Relaxed crystal structures

CaMgTl (Pnma), relaxed in r2SCAN+rVV10:
{"group": "Pnma", "cell": {"a": 7.721, "b": 4.766, "c": 8.806}, "sites": [["Ca", "4c", 0.0163, 0.25, 0.1869], ["Mg", "4c", 0.1535, 0.25, 0.5615], ["Tl", "4c", 0.2717, 0.25, 0.8825]]}

CaMgAg (Pnma), relaxed in r2SCAN+rVV10:
{"group": "Pnma", "cell": {"a": 7.483, "b": 4.441, "c": 8.843}, "sites": [["Ca", "4c", 0.036, 0.25, 0.1761], ["Mg", "4c", 0.1375, 0.25, 0.5593], ["Ag", "4c", 0.2646, 0.25, 0.8713]]}
